Relaxed point defects in YRh2B2C (I4/mmm)

Each is one defect in a periodic cell, named by the atoms that it adds and removes. Nearby atoms may have rearranged, and its site needn't be the most stable one. Unless it was free, the lattice is the bulk crystal's, which may come from another functional.

One interstitial H atom (B4C2HRh4Y2), relaxed in r2SCAN with the lattice free:
13
Lattice="3.7568 3.7568 0.0001 -1.879 1.8789 5.2854 7.5161 -7.5159 -10.5709" pbc="T T T"
B 7.517 -3.812 -6.892
C 7.518 -3.812 -5.399
Y 5.638 -1.933 -5.22
B 7.517 -0.054 -3.856
Rh 3.756 -1.933 -2.706
Rh 5.639 -0.051 -2.706
H 3.764 -0.058 -2.257
B 5.637 1.825 -1.569
C 5.637 1.825 -0.076
B 1.879 1.826 1.365
Rh 0 1.823 2.579
Rh 1.882 3.706 2.579
Y 1.88 5.582 5.239
